Relaxed structures from a DFT study of gaseous MoH2Cl4; name: tetrachlorodihydridomolybdenum

They can include metastable forms and fragments. An ion may have rearranged or come apart. Learned potentials proposed many of the starting structures.

The cation of MoH2Cl4 (4 Cl, 2 H and 1 Mo atoms, charge +1, doublet), relaxed in ωB97X-D3(BJ):
7
pbc="F F F"
Mo 0.417 0.799 -0.204
H -1.348 -1.979 0.353
H -0.754 -2.186 0.753
Cl 1.623 -0.798 -1.001
Cl 1.469 2.629 -0.632
Cl 0.09 0.767 1.925
Cl -1.498 0.768 -1.193

The anion of MoH2Cl4 (4 Cl, 2 H and 1 Mo atoms, charge -1, doublet), relaxed in ωB97X-D3(BJ):
7
pbc="F F F"
Mo 0.155 0.193 -0.055
H -0.948 -1.252 0.263
H -0.619 -1.076 1.008
Cl 1.946 -1.215 0.339
Cl -0.93 -0.128 -2.092
Cl 1.472 1.987 -0.874
Cl -1.077 1.491 1.411
